Relaxed point defects in SrSc2S4 (Pnma)

Each is one defect in a periodic cell, named by the atoms that it adds and removes. Nearby atoms may have rearranged, and its site needn't be the most stable one. Unless it was free, the lattice is the bulk crystal's, which may come from another functional.

One interstitial H atom (HS48Sc24Sr12, charge +1), loosely relaxed in r2SCAN:
85
Lattice="0 -11.3796 0 -11.6917 0 0 0 0 -13.7066" pbc="T T T"
S -10.256 -4.742 -13.351
S -10.256 -8.535 -13.349
S -10.256 -0.95 -13.349
S -6.842 -8.532 -12.682
S -6.844 -4.741 -12.696
S -6.841 -0.949 -12.681
Sc -0.945 -8.527 -12.367
Sc -0.94 -4.741 -12.354
Sc -0.946 -0.956 -12.367
Sc -5.125 -10.428 -12.21
Sc -5.125 -6.628 -12.232
Sc -5.125 -2.85 -12.232
Sr -8.885 -10.433 -11.455
S -3.457 -8.525 -11.515
Sr -8.89 -6.636 -11.455
S -3.453 -4.742 -11.516
Sr -8.889 -2.851 -11.457
S -3.458 -0.957 -11.515
S -0.325 -10.431 -10.771
S -0.314 -6.641 -10.757
S -0.313 -2.84 -10.757
S -6.17 -10.432 -9.821
S -6.156 -6.608 -9.83
S -6.158 -2.874 -9.828
Sr -3.06 -10.432 -9.145
S -9.309 -8.543 -9.058
Sr -3.043 -6.638 -9.129
S -9.304 -4.741 -9.06
Sr -3.044 -2.845 -9.13
S -9.313 -0.942 -9.063
Sc -11.034 -10.432 -8.417
Sc -10.986 -6.63 -8.376
Sc -10.986 -2.853 -8.375
Sc -6.798 -8.468 -8.301
Sc -6.802 -1.015 -8.299
Sc -6.801 -4.743 -8.195
S -1.016 -8.534 -7.877
S -1.005 -4.741 -7.885
S -1.017 -0.948 -7.877
S -4.46 -8.576 -7.217
S -4.416 -4.742 -7.221
S -4.464 -0.908 -7.217
S -7.34 -10.428 -6.561
H -8.71 -10.434 -6.456
S -7.287 -6.652 -6.502
S -7.287 -2.834 -6.501
S -10.629 -10.429 -5.861
S -10.672 -6.637 -5.841
S -10.673 -2.852 -5.839
Sc -4.91 -6.642 -5.513
Sc -4.909 -2.843 -5.511
Sc -4.758 -10.43 -5.421
Sc -0.685 -8.487 -5.356
Sc -0.7 -4.745 -5.36
Sc -0.681 -0.995 -5.359
S -2.383 -6.642 -4.678
S -2.378 -2.84 -4.679
S -2.344 -10.433 -4.647
Sr -8.643 -4.747 -4.584
Sr -8.646 -8.481 -4.501
Sr -8.648 -0.998 -4.508
S -5.527 -8.547 -3.907
S -5.53 -4.743 -3.913
S -5.528 -0.935 -3.907
S -11.364 -8.539 -2.966
S -11.37 -4.744 -2.965
S -11.363 -0.948 -2.967
Sr -2.786 -8.525 -2.263
Sr -2.794 -4.741 -2.284
Sr -2.787 -0.956 -2.261
S -8.227 -10.436 -2.2
S -8.223 -6.631 -2.187
S -8.224 -2.851 -2.19
Sc -6.545 -8.543 -1.49
Sc -6.542 -4.745 -1.508
Sc -6.542 -0.949 -1.487
Sc -10.745 -6.635 -1.354
Sc -10.747 -2.85 -1.354
Sc -10.744 -10.433 -1.349
S -4.831 -10.432 -1.031
S -4.831 -6.644 -1.045
S -4.83 -2.845 -1.045
S -1.43 -10.431 -0.374
S -1.43 -6.633 -0.371
S -1.432 -2.851 -0.37

One interstitial H atom (HS48Sc24Sr12, charge -1), loosely relaxed in r2SCAN:
85
Lattice="0 -11.3796 0 -11.6917 0 0 0 0 -13.7066" pbc="T T T"
S -10.223 -4.729 -13.374
S -10.224 -0.962 -13.375
S -10.251 -8.536 -13.345
S -6.846 -8.534 -12.652
S -6.81 -0.888 -12.55
S -6.809 -4.803 -12.547
Sc -0.929 -8.535 -12.356
Sc -0.925 -4.738 -12.367
Sc -0.924 -0.954 -12.367
Sc -5.107 -10.41 -12.214
Sc -5.106 -6.656 -12.216
Sc -5.126 -2.842 -12.185
S -3.428 -8.536 -11.474
S -3.433 -4.74 -11.497
Sr -8.844 -2.847 -11.462
S -3.433 -0.95 -11.496
Sr -8.878 -10.426 -11.429
Sr -8.877 -6.648 -11.429
S -0.296 -10.439 -10.76
S -0.295 -6.63 -10.761
S -0.287 -2.845 -10.764
S -6.131 -10.419 -9.779
S -6.13 -6.654 -9.777
S -6.124 -2.845 -9.776
Sr -3.054 -10.433 -9.101
Sr -3.055 -6.637 -9.102
S -9.299 -4.745 -9.052
Sr -3.045 -2.847 -9.111
S -9.301 -0.946 -9.052
S -9.299 -8.536 -9.043
Sc -10.985 -10.429 -8.365
Sc -10.984 -6.641 -8.366
Sc -10.977 -2.846 -8.37
Sc -6.764 -8.536 -8.19
Sc -6.775 -4.751 -8.2
Sc -6.776 -0.941 -8.199
S -1.012 -8.534 -7.888
S -1.007 -4.743 -7.891
S -1.007 -0.948 -7.891
S -4.408 -8.536 -7.177
S -4.413 -4.741 -7.194
S -4.414 -0.951 -7.194
S -7.289 -10.419 -6.486
S -7.29 -6.653 -6.488
S -7.295 -2.845 -6.509
S -10.711 -10.42 -5.836
S -10.712 -6.653 -5.837
S -10.716 -2.848 -5.841
Sc -4.929 -10.456 -5.462
Sc -4.929 -6.616 -5.464
Sc -4.941 -2.847 -5.457
Sc -0.731 -4.742 -5.351
Sc -0.731 -0.951 -5.351
Sc -0.733 -8.536 -5.346
S -2.403 -2.846 -4.657
S -2.407 -10.427 -4.648
S -2.409 -6.646 -4.649
Sr -8.67 -4.781 -4.643
Sr -8.673 -0.912 -4.643
Sr -8.664 -8.534 -4.537
S -5.556 -8.536 -3.885
S -5.571 -4.732 -3.865
S -5.571 -0.962 -3.864
S -11.403 -8.537 -2.956
S -11.43 -4.766 -2.964
S -11.431 -0.928 -2.964
S -8.411 -2.845 -2.544
Sr -2.847 -4.756 -2.265
Sr -2.849 -0.933 -2.264
S -8.251 -10.459 -2.183
Sr -2.859 -8.534 -2.232
S -8.249 -6.612 -2.18
Sc -6.568 -8.539 -1.479
Sc -10.73 -10.431 -1.37
Sc -10.729 -6.642 -1.369
Sc -6.717 -4.49 -1.376
Sc -10.768 -2.847 -1.41
Sc -6.718 -1.201 -1.378
S -4.895 -10.466 -1.017
S -4.895 -6.607 -1.017
S -4.739 -2.847 -1.011
H -7.226 -2.847 -0.49
S -1.431 -10.431 -0.356
S -1.431 -6.64 -0.356
S -1.421 -2.846 -0.368

One interstitial H atom (HS48Sc24Sr12, charge +1), loosely relaxed in HSE06:
85
Lattice="0 -11.3796 0 -11.6917 0 0 0 0 -13.7066" pbc="T T T"
S -10.262 -8.536 -13.351
S -10.262 -4.744 -13.35
S -10.262 -0.95 -13.351
S -6.84 -8.528 -12.681
S -6.838 -4.741 -12.696
S -6.84 -0.952 -12.68
Sc -0.948 -8.528 -12.365
Sc -0.945 -4.74 -12.354
Sc -0.949 -0.954 -12.364
Sc -5.132 -10.429 -12.212
Sc -5.12 -6.63 -12.236
Sc -5.12 -2.849 -12.236
Sr -8.891 -10.433 -11.454
S -3.461 -8.531 -11.511
Sr -8.897 -6.636 -11.456
S -3.455 -4.741 -11.513
Sr -8.896 -2.852 -11.458
S -3.462 -0.951 -11.511
S -0.331 -10.43 -10.764
S -0.321 -6.64 -10.755
S -0.32 -2.84 -10.755
S -6.176 -10.431 -9.825
S -6.158 -6.598 -9.84
S -6.159 -2.885 -9.84
Sr -3.064 -10.432 -9.144
S -9.314 -8.541 -9.063
Sr -3.047 -6.639 -9.133
S -9.31 -4.742 -9.065
Sr -3.047 -2.845 -9.133
S -9.314 -0.947 -9.064
Sc -11.032 -10.433 -8.407
Sc -10.991 -6.63 -8.374
Sc -10.992 -2.854 -8.373
Sc -6.799 -8.455 -8.314
Sc -6.799 -1.028 -8.313
Sc -6.805 -4.742 -8.196
S -1.015 -8.534 -7.877
S -1.007 -4.742 -7.886
S -1.016 -0.949 -7.877
S -4.47 -8.58 -7.211
S -4.422 -4.742 -7.221
S -4.471 -0.905 -7.211
S -7.328 -10.43 -6.583
H -8.708 -10.434 -6.484
S -7.282 -6.652 -6.502
S -7.282 -2.831 -6.501
S -10.647 -10.431 -5.848
S -10.673 -6.634 -5.837
S -10.673 -2.852 -5.836
Sc -4.906 -6.639 -5.509
Sc -4.906 -2.845 -5.508
Sc -4.746 -10.432 -5.409
Sc -0.684 -8.488 -5.354
Sc -0.7 -4.742 -5.358
Sc -0.682 -0.995 -5.355
S -2.381 -6.642 -4.67
S -2.379 -2.839 -4.67
S -2.337 -10.432 -4.633
Sr -8.638 -4.743 -4.58
Sr -8.648 -8.481 -4.492
Sr -8.65 -1.001 -4.495
S -5.52 -8.548 -3.904
S -5.526 -4.742 -3.91
S -5.522 -0.937 -3.904
S -11.359 -8.535 -2.967
S -11.363 -4.744 -2.968
S -11.359 -0.953 -2.967
Sr -2.78 -8.526 -2.261
Sr -2.786 -4.74 -2.286
Sr -2.781 -0.955 -2.26
S -8.221 -10.434 -2.201
S -8.22 -6.632 -2.189
S -8.22 -2.852 -2.191
Sc -6.539 -8.541 -1.49
Sc -6.536 -4.744 -1.509
Sc -6.537 -0.949 -1.489
Sc -10.743 -10.433 -1.353
Sc -10.745 -6.635 -1.355
Sc -10.745 -2.852 -1.355
S -4.829 -6.642 -1.051
S -4.828 -2.845 -1.05
S -4.831 -10.433 -1.034
S -1.425 -10.431 -0.373
S -1.427 -6.633 -0.37
S -1.427 -2.849 -0.37

One interstitial H atom (HS48Sc24Sr12, charge -1), relaxed in HSE06:
85
Lattice="0 -11.3796 0 -11.6917 0 0 0 0 -13.7066" pbc="T T T"
S -10.23 -4.728 -13.377
S -10.23 -0.965 -13.377
S -10.257 -8.537 -13.346
S -6.843 -8.534 -12.648
S -6.812 -4.794 -12.555
S -6.812 -0.895 -12.556
Sc -0.934 -8.535 -12.355
Sc -0.928 -4.736 -12.365
Sc -0.928 -0.954 -12.366
Sc -5.109 -10.416 -12.217
Sc -5.108 -6.65 -12.219
Sc -5.126 -2.843 -12.196
S -3.434 -8.535 -11.472
S -3.437 -4.735 -11.492
Sr -8.852 -2.847 -11.461
S -3.437 -0.955 -11.491
Sr -8.881 -10.429 -11.43
Sr -8.881 -6.646 -11.43
S -0.303 -10.437 -10.757
S -0.303 -6.63 -10.757
S -0.296 -2.844 -10.759
S -6.139 -10.421 -9.785
S -6.137 -6.65 -9.785
S -6.13 -2.845 -9.788
Sr -3.063 -10.434 -9.104
Sr -3.064 -6.638 -9.104
S -9.302 -4.744 -9.055
Sr -3.052 -2.847 -9.108
S -9.303 -0.95 -9.054
S -9.306 -8.537 -9.05
Sc -10.989 -10.431 -8.364
Sc -10.989 -6.641 -8.364
Sc -10.985 -2.846 -8.367
Sc -6.767 -8.535 -8.194
Sc -6.775 -4.748 -8.203
Sc -6.775 -0.943 -8.202
S -1.013 -8.535 -7.89
S -1.009 -4.745 -7.891
S -1.01 -0.947 -7.891
S -4.414 -8.536 -7.174
S -4.418 -4.743 -7.188
S -4.418 -0.951 -7.188
S -7.284 -10.421 -6.487
S -7.285 -6.65 -6.487
S -7.289 -2.845 -6.512
S -10.715 -10.422 -5.832
S -10.715 -6.65 -5.831
S -10.722 -2.846 -5.837
Sc -4.927 -10.453 -5.455
Sc -4.927 -6.619 -5.455
Sc -4.941 -2.847 -5.451
Sc -0.736 -8.535 -5.345
Sc -0.736 -4.741 -5.348
Sc -0.737 -0.95 -5.348
S -2.404 -2.845 -4.652
S -2.408 -10.424 -4.64
S -2.408 -6.646 -4.641
Sr -8.662 -4.773 -4.637
Sr -8.665 -0.917 -4.637
Sr -8.657 -8.535 -4.531
S -5.55 -8.537 -3.875
S -5.563 -4.731 -3.862
S -5.562 -0.962 -3.861
S -11.397 -8.538 -2.959
S -11.428 -4.768 -2.967
S -11.429 -0.928 -2.968
S -8.394 -2.847 -2.535
Sr -2.846 -4.754 -2.266
Sr -2.848 -0.934 -2.265
S -8.246 -10.461 -2.185
Sr -2.856 -8.534 -2.231
S -8.246 -6.611 -2.183
Sc -6.566 -8.538 -1.476
Sc -10.728 -10.432 -1.374
Sc -10.727 -6.642 -1.374
Sc -6.697 -4.497 -1.381
Sc -10.766 -2.847 -1.418
Sc -6.698 -1.196 -1.383
S -4.893 -10.462 -1.019
S -4.893 -6.611 -1.02
S -4.732 -2.848 -1.022
H -7.192 -2.849 -0.502
S -1.424 -10.431 -0.356
S -1.425 -6.638 -0.356
S -1.417 -2.845 -0.366
